Relaxed point defects in LaLuSe3 (P21/m)

Each is one defect in a periodic cell, named by the atoms that it adds and removes. Nearby atoms may have rearranged, and its site needn't be the most stable one. Unless it was free, the lattice is the bulk crystal's, which may come from another functional.

La in place of one Se atom (La17Lu16Se47, charge +3, atomic moments summing to 0.9 μB), relaxed in r2SCAN+rVV10:
80
Lattice="1.0505 10.0941 -6.7658 1.0505 -10.0941 -6.7658 -15.6013 0 -0.0017" pbc="T T T"
Lu -1.734 0.019 -12.985
Se -7.166 -0.351 -12.527
Se -11.24 -0.557 -11.977
Se -1.748 2.521 -11.801
Se 0.374 -0.587 -11.371
La -9.101 -2.443 -10.964
Se -3.721 -0.348 -10.928
La -10.89 2.52 -10.713
La -13.057 -2.502 -10.2
La 0.632 2.518 -9.985
Lu -6.285 -0.049 -9.904
Lu -6.283 5.097 -9.898
Se -8.932 -5.51 -9.573
La -1.543 -2.419 -9.618
Se -8.834 0.705 -9.335
Se -8.832 4.338 -9.334
Se -6.736 -2.536 -9.166
La -3.332 2.52 -8.96
Se -12.84 -5.663 -8.921
Se -12.834 0.608 -8.899
Se -12.84 4.436 -8.901
Se -1.207 -5.669 -8.354
Se -10.665 -2.513 -8.42
Se -10.673 7.553 -8.418
Se -1.202 0.545 -8.264
Se -1.204 4.497 -8.265
La -7.734 -7.572 -7.993
Se 0.813 -2.544 -7.804
Se 0.812 7.586 -7.802
Se -5.182 -5.701 -7.719
Se -5.219 0.64 -7.509
Se -5.217 4.402 -7.506
Lu -10.64 -5.019 -7.383
Lu -10.657 -0.018 -7.343
Lu -10.66 5.056 -7.344
Se -3.181 -2.56 -7.152
Se -3.181 7.602 -7.153
La -7.565 2.522 -7.117
Lu -14.539 -10.073 -6.778
Lu -14.534 -5.07 -6.774
Lu -14.545 -0.041 -6.724
Lu -14.543 5.08 -6.727
Se -10.283 -7.575 -6.478
La -6.011 -2.689 -6.287
Se -10.384 2.519 -6.324
La -6.01 7.711 -6.281
Lu -2.783 -5.071 -6.217
Lu -2.87 -0.058 -6.079
Lu -2.865 5.099 -6.078
Se -8.326 -0.779 -5.886
Se -8.333 5.817 -5.886
Se -8.219 -4.709 -5.753
Se -14.39 2.519 -5.754
Se -14.379 -7.574 -5.687
La -5.71 -7.569 -5.371
Se -12.285 -4.494 -5.204
Se -12.319 -0.668 -5.208
Se -2.84 2.52 -5.162
Se -12.316 5.705 -5.207
Se -0.673 -4.471 -4.603
Se -0.678 -0.665 -4.571
Se -0.674 5.703 -4.569
Se -4.768 -4.708 -4.156
La -10.148 -2.6 -4.191
Se -4.693 -0.806 -4.122
Se -6.99 2.523 -4.146
Se -4.689 5.832 -4.117
La -12.043 2.521 -3.922
Lu -7.256 -0.097 -3.48
Lu -7.262 5.141 -3.48
La -14.111 -2.549 -3.433
La -0.451 2.523 -3.321
La -2.591 -2.634 -2.855
Se -9.978 0.46 -2.809
La -4.408 2.528 -2.646
Se -7.79 -2.511 -2.39
Se -13.888 0.616 -2.156
Se -2.259 0.627 -1.589
Se -6.226 0.659 -0.954
Lu -11.688 -0.034 -0.623

La in place of one Se atom (La17Lu16Se47, charge +5), loosely relaxed in r2SCAN+rVV10:
80
Lattice="1.0505 10.0941 -6.7658 1.0505 -10.0941 -6.7658 -15.6013 0 -0.0017" pbc="T T T"
Lu -1.693 -0.004 -12.989
Se -7.17 -0.317 -12.506
Se -11.243 -0.553 -11.978
Se -1.766 2.523 -11.753
Se 0.369 -0.59 -11.359
La -9.121 -2.461 -10.998
Se -3.736 -0.247 -10.913
La -10.881 2.518 -10.71
La -13.054 -2.504 -10.198
La 0.681 2.521 -9.952
Lu -6.298 -0.204 -9.871
Lu -6.294 5.244 -9.864
Se -8.939 -5.547 -9.578
La -1.515 -2.447 -9.607
Se -8.789 0.716 -9.34
Se -8.787 4.327 -9.345
Se -6.824 -2.618 -9.098
Se -12.847 -5.668 -8.922
Se -12.826 0.593 -8.906
Se -12.832 4.452 -8.903
La -3.211 2.514 -8.751
Se -1.223 -5.682 -8.374
Se -10.658 -2.516 -8.43
Se -10.659 7.556 -8.419
Se -1.179 0.505 -8.263
Se -1.186 4.534 -8.258
La -7.811 -7.575 -8.003
Se 0.816 -2.559 -7.798
Se 0.815 7.601 -7.793
Se -5.176 -5.744 -7.718
Se -5.232 0.661 -7.554
Se -5.224 4.38 -7.553
Lu -10.656 -5.017 -7.393
Lu -10.647 -0.021 -7.357
Lu -10.644 5.057 -7.359
Se -3.224 -2.569 -7.179
Se -3.225 7.613 -7.174
La -7.587 2.527 -7.098
Lu -14.539 -10.061 -6.774
Lu -14.543 -5.086 -6.774
Lu -14.517 -0.063 -6.716
Lu -14.52 5.106 -6.714
Se -10.292 -7.576 -6.484
La -6.026 -2.719 -6.261
Se -10.397 2.517 -6.348
La -6.03 7.752 -6.25
Lu -2.733 -5.042 -6.221
Lu -2.864 -0.098 -6.064
Lu -2.86 5.146 -6.058
Se -8.314 -0.781 -5.897
Se -8.315 5.82 -5.906
Se -14.412 2.52 -5.801
Se -14.388 -7.575 -5.667
Se -8.207 -4.741 -5.73
La -5.585 -7.566 -5.444
Se -2.833 2.521 -5.26
Se -12.294 -4.504 -5.214
Se -12.305 -0.657 -5.205
Se -12.3 5.689 -5.205
Se -0.672 -4.464 -4.583
Se -0.681 -0.663 -4.568
Se -0.678 5.701 -4.56
La -10.177 -2.59 -4.222
Se -4.779 -4.8 -4.146
Se -4.706 -0.812 -4.127
Se -7.009 2.523 -4.14
Se -4.707 5.836 -4.118
La -12.072 2.517 -3.956
Lu -7.268 -0.082 -3.505
Lu -7.279 5.126 -3.51
La -14.103 -2.543 -3.424
La -0.443 2.524 -3.351
La -2.563 -2.601 -2.838
Se -9.986 0.485 -2.812
La -4.391 2.524 -2.72
Se -7.873 -2.434 -2.324
Se -13.904 0.623 -2.164
Se -2.27 0.638 -1.603
Se -6.224 0.708 -0.945
Lu -11.718 -0.033 -0.634

La in place of one Se atom (La17Lu16Se47, charge -1), loosely relaxed in r2SCAN+rVV10:
80
Lattice="1.0505 10.0941 -6.7658 1.0505 -10.0941 -6.7658 -15.6013 0 -0.0017" pbc="T T T"
Lu -1.844 0.036 -12.962
Se -7.236 -0.637 -12.637
Se -11.323 -0.409 -11.997
Se 0.368 -0.535 -11.428
Se -3.634 -0.664 -10.954
Se -5.766 2.529 -11.011
La -9.136 -2.383 -10.922
La -13.065 -2.377 -10.296
Lu -6.191 -0.023 -10.156
La -10.853 2.536 -10.158
La 0.644 2.536 -10.107
Lu -6.172 5.074 -10.127
La -1.553 -2.498 -9.715
Se -8.809 -5.751 -9.36
Se -8.788 0.567 -9.302
La -3.318 2.526 -9.337
Se -8.777 4.489 -9.292
Se -6.715 -2.529 -9.231
Se -12.795 -5.71 -8.9
Se -12.842 0.59 -8.869
Se -12.849 4.47 -8.865
Se -1.239 -5.677 -8.358
Se -10.761 -2.561 -8.408
Se -10.753 7.613 -8.412
Se -1.181 0.609 -8.339
Se -1.187 4.443 -8.318
Se 0.813 -2.47 -7.893
Se 0.808 7.466 -7.91
Se -5.176 -5.689 -7.714
Se -5.168 0.643 -7.678
Se -5.163 4.402 -7.656
Lu -10.552 -5.051 -7.353
Lu -10.652 -0.099 -7.298
Lu -10.656 5.153 -7.297
La -7.459 -7.574 -7.184
Se -3.116 -2.524 -7.194
La -7.512 2.523 -7.209
Se -3.112 7.577 -7.184
Lu 0.908 9.864 -6.892
Lu 0.89 -4.891 -6.828
Lu 1.04 0.008 -6.748
Lu -14.551 5.01 -6.723
La -12.998 -7.621 -6.595
Se -10.426 2.526 -6.499
La -5.966 -2.508 -6.357
La -5.965 7.555 -6.36
Lu -2.89 -5.085 -6.228
Lu -2.844 0.017 -6.193
Lu -2.849 5.036 -6.169
Se -10.177 -7.565 -6.111
Se -8.281 -4.404 -5.845
Se -8.357 -0.692 -5.828
Se -8.373 5.761 -5.824
Se -14.313 2.509 -5.724
Se -12.369 -4.651 -5.225
Se -12.324 -0.703 -5.188
Se -12.321 5.735 -5.17
Se -2.791 -7.565 -5.118
Se -2.794 2.523 -5.148
Se -0.711 -4.482 -4.634
Se -0.671 -0.664 -4.623
Se -0.659 5.716 -4.611
Se -6.845 2.533 -4.336
Se -4.672 -4.39 -4.201
La -10.173 -2.631 -4.157
Se -4.682 -0.643 -4.19
Se -4.686 5.707 -4.177
La -11.954 2.52 -3.896
La -14.112 -2.641 -3.542
Lu -7.288 0.007 -3.405
Lu -7.3 5.059 -3.407
La -0.446 2.513 -3.295
La -2.625 -2.535 -2.957
La -4.413 2.53 -2.653
Se -9.861 0.7 -2.599
Se -7.755 -2.504 -2.466
Se -13.855 0.611 -2.182
Se -2.287 0.636 -1.572
Se -6.217 0.645 -0.943
Lu -11.631 0.02 -0.596

La in place of one Se atom (La17Lu16Se47, charge +2, atomic moments summing to 0.6 μB), loosely relaxed in r2SCAN+rVV10:
80
Lattice="1.0505 10.0941 -6.7658 1.0505 -10.0941 -6.7658 -15.6013 0 -0.0017" pbc="T T T"
Lu -1.739 0.023 -12.985
Se -7.17 -0.345 -12.542
Se -11.239 -0.569 -11.972
Se -1.712 2.523 -11.815
Se 0.378 -0.588 -11.374
La -9.077 -2.421 -10.925
Se -3.716 -0.339 -10.945
La -10.905 2.521 -10.707
La -13.063 -2.506 -10.199
La 0.611 2.519 -9.964
Lu -6.293 0.089 -9.926
Lu -6.301 4.96 -9.93
Se -8.929 -5.507 -9.574
La -1.552 -2.405 -9.627
Se -8.88 0.678 -9.338
Se -8.884 4.367 -9.335
Se -6.663 -2.483 -9.218
La -3.405 2.516 -8.985
Se -12.839 -5.659 -8.919
Se -12.842 0.608 -8.89
Se -12.846 4.435 -8.891
Se -1.205 -5.673 -8.351
Se -10.68 -2.504 -8.41
Se -10.681 7.548 -8.41
Se -1.213 0.551 -8.259
Se -1.213 4.486 -8.264
La -7.739 -7.569 -7.961
Se 0.812 -2.545 -7.804
Se 0.81 7.586 -7.802
Se -5.186 -5.692 -7.728
Se -5.217 0.587 -7.468
Se -5.215 4.457 -7.476
Lu -10.636 -5.009 -7.385
Lu -10.667 -0.007 -7.317
Lu -10.67 5.055 -7.315
La -7.519 2.524 -7.183
Se -3.173 7.605 -7.151
Se -3.172 -2.559 -7.148
Lu -14.531 -10.076 -6.775
Lu -14.529 -5.07 -6.771
Lu -14.554 -0.044 -6.722
Lu -14.551 5.081 -6.722
Se -10.314 -7.573 -6.486
La -6.02 -2.674 -6.317
Se -10.351 2.521 -6.304
La -6.016 7.703 -6.305
Lu -2.789 -5.067 -6.214
Lu -2.874 -0.057 -6.078
Lu -2.87 5.098 -6.089
Se -8.343 -0.79 -5.884
Se -8.35 5.834 -5.88
Se -8.232 -4.71 -5.781
Se -14.388 -7.574 -5.679
Se -14.38 2.519 -5.747
La -5.654 -7.569 -5.382
Se -12.288 -4.488 -5.206
Se -12.324 -0.675 -5.196
Se -2.824 2.522 -5.151
Se -12.322 5.714 -5.192
Se -0.667 -4.469 -4.603
Se -0.672 -0.666 -4.564
Se -0.672 5.701 -4.566
Se -4.77 -4.713 -4.175
La -10.129 -2.623 -4.165
Se -6.99 2.52 -4.17
Se -4.687 -0.82 -4.112
Se -4.681 5.84 -4.112
La -12.034 2.517 -3.91
Lu -7.257 -0.107 -3.479
Lu -7.262 5.145 -3.477
La -14.112 -2.547 -3.429
La -0.445 2.521 -3.311
La -2.602 -2.653 -2.86
Se -9.973 0.453 -2.804
La -4.417 2.529 -2.655
Se -7.727 -2.568 -2.443
Se -13.877 0.609 -2.143
Se -2.254 0.63 -1.588
Se -6.231 0.652 -0.969
Lu -11.662 -0.05 -0.601

La in place of one Se atom (La17Lu16Se47, charge +4, atomic moments summing to 0.4 μB), relaxed in r2SCAN+rVV10:
80
Lattice="1.0505 10.0941 -6.7658 1.0505 -10.0941 -6.7658 -15.6013 0 -0.0017" pbc="T T T"
Lu -1.701 -0.006 -12.991
Se -7.159 -0.312 -12.542
Se -11.245 -0.552 -11.976
Se -1.736 2.52 -11.769
Se 0.378 -0.589 -11.365
La -9.099 -2.422 -10.968
Se -3.711 -0.313 -10.941
La -10.895 2.519 -10.704
La -13.053 -2.502 -10.192
Lu -6.275 -0.04 -9.914
La 0.654 2.519 -9.935
Lu -6.274 5.089 -9.908
Se -8.932 -5.528 -9.565
La -1.534 -2.419 -9.615
Se -8.823 0.708 -9.338
Se -8.822 4.335 -9.337
Se -6.72 -2.529 -9.181
Se -12.849 -5.666 -8.929
Se -12.832 0.598 -8.898
Se -12.838 4.447 -8.898
La -3.332 2.521 -8.778
Se -1.212 -5.683 -8.362
Se -10.653 -2.515 -8.424
Se -10.66 7.556 -8.42
Se -1.208 0.53 -8.261
Se -1.207 4.511 -8.258
La -7.803 -7.575 -7.98
Se 0.811 -2.553 -7.8
Se 0.81 7.596 -7.796
Se -5.189 -5.714 -7.729
Se -5.238 0.621 -7.493
Se -5.238 4.423 -7.49
Lu -10.66 -5.015 -7.388
Lu -10.655 -0.022 -7.343
Lu -10.657 5.061 -7.344
Se -3.207 -2.566 -7.17
Se -3.205 7.607 -7.167
La -7.58 2.522 -7.107
Lu -14.539 -10.063 -6.777
Lu -14.533 -5.081 -6.774
Lu -14.537 -0.055 -6.719
Lu -14.533 5.098 -6.716
Se -10.32 -7.575 -6.491
La -6.03 -2.696 -6.289
Se -10.393 2.519 -6.331
La -6.028 7.721 -6.281
Lu -2.749 -5.046 -6.222
Lu -2.867 -0.093 -6.057
Lu -2.861 5.132 -6.055
Se -8.334 -0.788 -5.889
Se -8.341 5.826 -5.889
Se -8.213 -4.744 -5.768
Se -14.403 2.52 -5.781
Se -14.399 -7.574 -5.663
La -5.552 -7.568 -5.451
Se -12.289 -4.499 -5.204
Se -12.313 -0.669 -5.203
Se -2.835 2.519 -5.224
Se -12.308 5.707 -5.2
Se -0.669 -4.469 -4.595
Se -0.674 -0.669 -4.566
Se -0.671 5.706 -4.559
Se -4.757 -4.743 -4.168
La -10.149 -2.619 -4.196
Se -4.697 -0.811 -4.114
Se -7.011 2.521 -4.142
Se -4.694 5.833 -4.108
La -12.065 2.521 -3.941
Lu -7.265 -0.101 -3.495
Lu -7.274 5.141 -3.495
La -14.106 -2.548 -3.425
La -0.448 2.521 -3.34
La -2.582 -2.633 -2.849
Se -9.979 0.475 -2.802
La -4.405 2.531 -2.699
Se -7.778 -2.518 -2.402
Se -13.898 0.618 -2.163
Se -2.266 0.639 -1.598
Se -6.229 0.674 -0.966
Lu -11.711 -0.037 -0.626

Lu in place of one Se atom (La16Lu17Se47, charge +1, atomic moments summing to 1 μB), relaxed in r2SCAN+rVV10:
80
Lattice="1.0505 10.0941 -6.7658 1.0505 -10.0941 -6.7658 -15.6013 0 -0.0017" pbc="T T T"
Lu -1.893 0.041 -12.96
Se -7.263 -0.62 -12.612
Se -11.349 -0.343 -12.03
Se 0.346 -0.525 -11.404
Se -5.783 2.529 -11.029
La -9.099 -2.413 -10.915
Se -3.64 -0.67 -10.934
La -13.094 -2.373 -10.307
Lu -6.25 -5.028 -10.159
La -10.833 2.522 -10.167
Lu -6.196 0.004 -10.116
La 0.652 2.509 -10.138
Lu -6.195 5.062 -10.126
La -1.6 -2.527 -9.67
Se -8.827 -5.741 -9.361
Se -8.788 0.577 -9.273
La -3.347 2.526 -9.326
Se -8.793 4.482 -9.283
Se -6.71 -2.523 -9.223
Se -12.855 0.603 -8.863
Se -12.857 4.437 -8.861
Se -12.797 -5.751 -8.84
Se -1.294 -5.641 -8.381
Se -10.78 -2.522 -8.443
Se -10.797 7.579 -8.434
Se -1.182 0.628 -8.323
Se -1.185 4.422 -8.323
Se 0.827 -2.459 -7.894
Se 0.837 7.501 -7.885
Se -5.203 -5.691 -7.694
Se -5.173 0.648 -7.651
Se -5.17 4.412 -7.653
Lu -10.523 -4.973 -7.373
Lu -10.662 -0.079 -7.274
Lu -10.661 5.129 -7.282
La -7.483 -7.58 -7.186
La -7.508 2.538 -7.183
Se -3.119 7.576 -7.151
Se -3.112 -2.527 -7.139
Lu 0.848 -4.9 -6.859
Lu 0.845 9.935 -6.861
Lu -12.902 -7.552 -6.687
Lu 1.024 0.014 -6.723
Lu 1.029 5.024 -6.721
Se -10.426 2.525 -6.461
La -5.976 -2.499 -6.347
La -5.982 7.552 -6.341
Se -10.282 -7.567 -6.16
Lu -2.937 -5.095 -6.193
Lu -2.847 0.019 -6.165
Lu -2.851 5.034 -6.172
Se -8.314 -4.406 -5.839
Se -8.378 -0.703 -5.824
Se -8.382 5.76 -5.819
Se -14.339 2.52 -5.681
Se -12.401 -4.721 -5.261
Se -12.342 -0.71 -5.163
Se -12.331 5.747 -5.159
Se -2.805 -7.575 -5.099
Se -2.8 2.526 -5.131
Se -0.704 -4.54 -4.635
Se -0.665 -0.661 -4.583
Se -0.661 5.697 -4.582
Se -6.894 2.528 -4.304
Se -4.689 -4.379 -4.176
Se -4.698 -0.645 -4.177
Se -4.702 5.688 -4.181
La -10.16 -2.608 -4.13
La -11.95 2.531 -3.899
La -14.141 -2.689 -3.558
Lu -7.3 -0.012 -3.402
La -0.494 2.542 -3.281
La -2.639 -2.531 -2.914
La -4.467 2.528 -2.658
Se -9.886 0.684 -2.606
Se -7.76 -2.516 -2.453
Se -13.871 0.723 -2.061
Se -2.335 0.604 -1.608
Se -6.248 0.642 -0.934
Lu -11.601 -0.053 -0.606

Lu in place of one Se atom (La16Lu17Se47, charge +3), loosely relaxed in r2SCAN+rVV10:
80
Lattice="1.0505 10.0941 -6.7658 1.0505 -10.0941 -6.7658 -15.6013 0 -0.0017" pbc="T T T"
Lu -1.691 -0.043 -13.009
Se -7.267 -0.468 -12.613
Se -11.268 -0.584 -11.963
Se 0.379 -0.608 -11.36
Se -3.677 -0.283 -11.011
La -9.071 -2.44 -10.929
La -10.919 2.519 -10.643
Lu -6.248 -4.97 -10.183
La -13.065 -2.518 -10.196
Lu -6.263 0.173 -10.103
Lu -6.265 4.866 -10.095
La 0.667 2.519 -9.901
La -1.549 -2.414 -9.638
Se -8.899 -5.606 -9.476
Se -6.593 -2.42 -9.286
Se -8.835 0.697 -9.332
Se -8.837 4.344 -9.332
Se -12.868 -5.664 -8.918
Se -12.837 0.588 -8.882
La -3.381 2.516 -8.882
Se -12.845 4.457 -8.876
Se -1.215 -5.669 -8.38
Se -10.675 -2.511 -8.421
Se -10.681 7.544 -8.411
Se -1.211 0.549 -8.271
Se -1.215 4.494 -8.271
Se 0.793 -2.554 -7.806
Se 0.792 7.595 -7.798
La -7.836 -7.568 -7.621
Se -5.212 -5.756 -7.631
Se -5.248 0.616 -7.57
Se -5.241 4.422 -7.567
Lu -10.683 -5.004 -7.375
Lu -10.648 -0.028 -7.324
Lu -10.651 5.057 -7.317
Se -3.226 -2.538 -7.202
Se -3.221 7.582 -7.193
La -7.555 2.523 -7.095
Lu -14.546 -10.061 -6.768
Lu -14.55 -5.081 -6.763
Lu -14.546 -0.059 -6.712
Lu -14.548 5.098 -6.705
Se -10.452 -7.579 -6.442
La -6.063 -2.627 -6.331
Se -10.394 2.514 -6.331
La -6.061 7.655 -6.317
Lu -2.733 -4.996 -6.237
Lu -2.898 -0.062 -6.084
Lu -2.895 5.102 -6.082
Se -8.338 5.751 -5.855
Se -8.317 -4.589 -5.836
Se -8.338 -0.713 -5.848
Se -14.384 2.517 -5.77
Se -14.402 -7.573 -5.642
Lu -5.206 -7.56 -5.46
Se -12.317 -4.471 -5.198
Se -12.309 -0.658 -5.182
Se -2.841 2.519 -5.201
Se -12.305 5.693 -5.176
Se -2.641 -7.57 -5.081
Se -0.666 -4.443 -4.583
Se -0.697 -0.66 -4.583
Se -0.698 5.699 -4.576
Se -4.728 -4.769 -4.243
La -10.126 -2.608 -4.154
Se -6.949 2.521 -4.156
Se -4.705 -0.787 -4.122
Se -4.704 5.809 -4.111
La -12.027 2.519 -3.906
La -14.113 -2.529 -3.425
Lu -7.286 -0.084 -3.411
La -0.453 2.526 -3.346
La -2.598 -2.635 -2.869
Se -9.943 0.549 -2.704
La -4.41 2.531 -2.682
Se -7.651 -2.632 -2.507
Se -13.918 0.621 -2.16
Se -2.263 0.63 -1.613
Se -6.253 0.724 -0.866
Lu -11.738 -0.056 -0.616

Lu in place of one Se atom (La16Lu17Se47, charge +5), loosely relaxed in r2SCAN+rVV10:
80
Lattice="1.0505 10.0941 -6.7658 1.0505 -10.0941 -6.7658 -15.6013 0 -0.0017" pbc="T T T"
Lu -1.888 0.111 -12.963
Se -7.301 -0.682 -12.572
Se -11.547 0.075 -12.075
Se -1.733 2.53 -11.751
Se 0.383 -0.444 -11.461
Se -3.647 -0.629 -10.958
Se -5.841 2.524 -11.016
La -9.022 -2.521 -10.783
La -13.126 -2.271 -10.349
Lu -6.186 -0.009 -10.117
Lu -6.189 5.054 -10.111
La -10.786 2.519 -9.997
La 0.546 2.523 -9.885
La -1.657 -2.464 -9.71
Se -8.837 -5.708 -9.371
Se -8.814 0.51 -9.278
La -3.429 2.531 -9.279
Se -8.818 4.533 -9.284
Se -6.63 -2.537 -9.204
Se -12.845 -5.791 -8.855
Se -12.87 0.59 -8.839
Se -12.872 4.459 -8.838
Se -1.245 -5.738 -8.383
Se -10.875 -2.549 -8.443
Se -10.874 7.593 -8.43
Se -1.196 0.62 -8.312
Se -1.202 4.438 -8.314
Se 0.8 -2.39 -7.95
Se 0.804 7.439 -7.943
Se -5.171 -5.696 -7.71
Se -5.196 0.616 -7.632
Se -5.19 4.44 -7.626
Lu -10.458 -4.949 -7.363
La -7.392 -7.568 -7.192
Lu -10.644 -0.14 -7.237
La -7.486 2.532 -7.178
Lu -10.642 5.175 -7.235
Se -3.086 -2.562 -7.13
Se -3.078 7.617 -7.122
Lu 0.804 -4.774 -6.999
Lu -12.655 -7.571 -6.78
Lu 1.018 0.009 -6.667
Lu 1.018 5.036 -6.665
Se -10.455 2.518 -6.573
La -5.959 -2.509 -6.329
La -5.955 7.552 -6.325
Se -10.176 -7.571 -6.175
Lu -2.937 -5.143 -6.198
Lu -2.871 -0.016 -6.171
Lu -2.867 5.068 -6.162
Se -8.353 -4.359 -5.795
Se -8.367 -0.694 -5.808
Se -8.368 5.745 -5.813
Se -14.264 2.521 -5.726
Se -12.599 -5.13 -5.312
Se -2.817 2.524 -5.218
Se -12.355 -0.797 -5.149
Se -12.349 5.826 -5.144
Se -0.666 -4.594 -4.688
Se -0.661 -0.673 -4.569
Se -0.656 5.722 -4.563
Se -6.961 2.528 -4.291
Se -4.699 -4.416 -4.192
Se -4.673 -0.635 -4.159
Se -4.678 5.679 -4.154
La -10.084 -2.524 -4.015
La -11.871 2.528 -3.952
La -14.173 -2.763 -3.578
Lu -7.256 -0.011 -3.398
La -0.517 2.528 -3.444
Lu -7.263 5.064 -3.401
La -2.704 -2.58 -2.941
La -4.482 2.522 -2.741
Se -9.888 0.655 -2.613
Se -7.689 -2.507 -2.436
Se -13.894 0.749 -2.097
Se -2.286 0.711 -1.604
Se -6.225 0.653 -0.94
Lu -11.511 -0.093 -0.602
Lu -0.236 -0.268 -0.235

Lu in place of one Se atom (La16Lu17Se47, charge -1), loosely relaxed in r2SCAN+rVV10:
80
Lattice="1.0505 10.0941 -6.7658 1.0505 -10.0941 -6.7658 -15.6013 0 -0.0017" pbc="T T T"
Lu -1.813 0.016 -12.946
Se -7.3 -0.663 -12.645
Se -11.266 -0.639 -11.997
Se 0.36 -0.603 -11.348
Se -5.837 2.52 -11.113
La -9.087 -2.546 -10.975
Se -3.6 -0.632 -10.895
La -10.94 2.539 -10.655
La -13.043 -2.558 -10.265
Lu -6.263 0.008 -10.183
La 0.651 2.389 -10.087
Lu -6.21 5.034 -10.126
La -1.529 -2.597 -9.757
La -3.444 2.514 -9.459
Se -8.807 0.728 -9.374
Se -8.826 4.399 -9.377
Se -8.813 -5.668 -9.346
Se -6.664 -2.525 -9.286
Se -12.682 0.613 -8.952
Se -12.829 -5.614 -8.9
Se -12.827 4.406 -8.926
Se -10.674 -2.512 -8.446
Se -10.736 7.553 -8.414
Se -1.206 -5.612 -8.314
Se -1.171 4.312 -8.289
Se 0.789 -2.524 -7.872
Se 0.795 7.566 -7.86
Se -5.198 -5.653 -7.662
Se -5.288 0.661 -7.716
Se -5.165 4.394 -7.673
Lu -10.517 -0.016 -7.367
Lu -10.652 5.035 -7.367
Lu -10.664 -4.988 -7.344
Se -3.156 -2.526 -7.266
La -7.544 -7.556 -7.209
La -7.55 2.586 -7.156
Se -3.121 7.569 -7.23
Lu -0.899 2.048 -6.85
Lu 1.042 -5.027 -6.761
Lu -14.207 -0.134 -6.847
Lu -14.458 5.091 -6.785
Se -10.417 -7.567 -6.43
La -6.023 -2.636 -6.389
Se -10.371 2.518 -6.292
La -5.984 7.588 -6.33
Lu -2.847 -5.043 -6.168
Lu -3.184 -0.066 -6.191
Lu -2.906 5.072 -6.178
Se -8.309 5.672 -5.879
Se -14.329 -7.574 -5.778
Se -8.343 -4.45 -5.839
Se -8.299 -0.701 -5.832
Se -14.208 2.55 -5.642
Se -2.775 -7.567 -5.166
Se -12.314 -4.409 -5.193
Se -12.183 -0.641 -5.167
Se -12.278 5.653 -5.194
Se -2.885 2.526 -5.064
Se -0.696 -0.403 -4.949
Se -0.66 5.658 -4.653
Se -0.689 -4.34 -4.61
Se -6.783 2.507 -4.27
Se -4.77 -0.749 -4.158
Se -4.701 5.709 -4.191
Se -4.643 -4.407 -4.13
La -10.117 -2.598 -4.13
La -11.945 2.571 -3.747
La -14.105 -2.514 -3.509
Lu -7.318 -0.001 -3.359
Lu -7.29 5.028 -3.397
La -0.428 2.623 -3.187
La -2.576 -2.436 -2.981
Se -9.875 0.667 -2.576
La -4.402 2.567 -2.496
Se -7.716 -2.536 -2.439
Se -13.913 0.578 -2.178
Se -2.255 0.581 -1.607
Se -6.231 0.641 -0.896
Lu -11.718 -0.029 -0.605
Lu -0.016 -0.005 -0.015

Lu in place of one Se atom (La16Lu17Se47, charge +2, atomic moments summing to 0.5 μB), loosely relaxed in r2SCAN+rVV10:
80
Lattice="1.0505 10.0941 -6.7658 1.0505 -10.0941 -6.7658 -15.6013 0 -0.0017" pbc="T T T"
Lu -1.905 0.058 -12.962
Se -7.257 -0.624 -12.606
Se -11.353 -0.336 -12.037
Se 0.343 -0.518 -11.403
Se -5.795 2.526 -11.018
La -9.09 -2.422 -10.904
Se -3.639 -0.667 -10.938
La -13.103 -2.371 -10.297
La 0.672 2.511 -10.168
Lu -6.183 -0.009 -10.116
La -10.814 2.522 -10.139
Lu -6.183 5.06 -10.116
La -1.61 -2.523 -9.669
Se -8.828 -5.741 -9.36
Se -8.789 0.556 -9.278
La -3.358 2.523 -9.328
Se -8.79 4.492 -9.288
Se -6.706 -2.527 -9.219
Se -12.86 0.588 -8.866
Se -12.86 4.453 -8.871
Se -12.786 -5.75 -8.849
Se -1.304 -5.638 -8.393
Se -10.786 -2.532 -8.449
Se -1.182 0.634 -8.322
Se -1.185 4.421 -8.328
Se 0.822 -2.46 -7.887
Se 0.83 7.509 -7.879
Se -5.198 -5.689 -7.697
Se -5.169 0.641 -7.645
Se -5.165 4.41 -7.646
Lu -10.513 -4.977 -7.373
Lu -10.657 -0.098 -7.275
Lu -10.654 5.152 -7.285
La -7.475 -7.564 -7.171
La -7.5 2.529 -7.199
Se -3.108 -2.53 -7.133
Se -3.111 7.584 -7.141
Lu 0.836 -4.906 -6.867
Lu 0.831 9.95 -6.852
Lu -12.878 -7.555 -6.703
Lu 1.02 0.017 -6.72
Lu 1.025 5.025 -6.725
Se -10.44 2.527 -6.515
La -5.974 -2.5 -6.343
La -5.977 7.547 -6.345
Lu -2.949 -5.099 -6.194
Lu -2.855 0.015 -6.165
Lu -2.852 5.038 -6.168
Se -10.274 -7.562 -6.132
Se -8.305 -4.415 -5.839
Se -8.382 -0.705 -5.819
Se -8.384 5.758 -5.821
Se -14.329 2.523 -5.663
Se -12.417 -4.739 -5.281
Se -12.34 -0.716 -5.157
Se -12.33 5.75 -5.163
Se -2.807 -7.57 -5.09
Se -2.805 2.526 -5.126
Se -0.699 -4.547 -4.641
Se -0.659 -0.658 -4.579
Se -0.654 5.693 -4.578
Se -6.912 2.526 -4.311
Se -4.687 -4.383 -4.17
Se -4.704 -0.642 -4.171
Se -4.704 5.688 -4.18
La -10.143 -2.624 -4.142
La -11.917 2.539 -3.916
La -14.158 -2.687 -3.542
Lu -7.305 -0.012 -3.396
Lu -7.299 5.065 -3.398
La -0.504 2.548 -3.292
La -2.659 -2.531 -2.904
La -4.491 2.521 -2.666
Se -9.889 0.705 -2.588
Se -7.763 -2.517 -2.455
Se -13.875 0.727 -2.053
Se -11.841 -2.504 -1.693
Se -2.338 0.61 -1.614
Se -6.256 0.644 -0.929
Lu -11.575 -0.061 -0.59
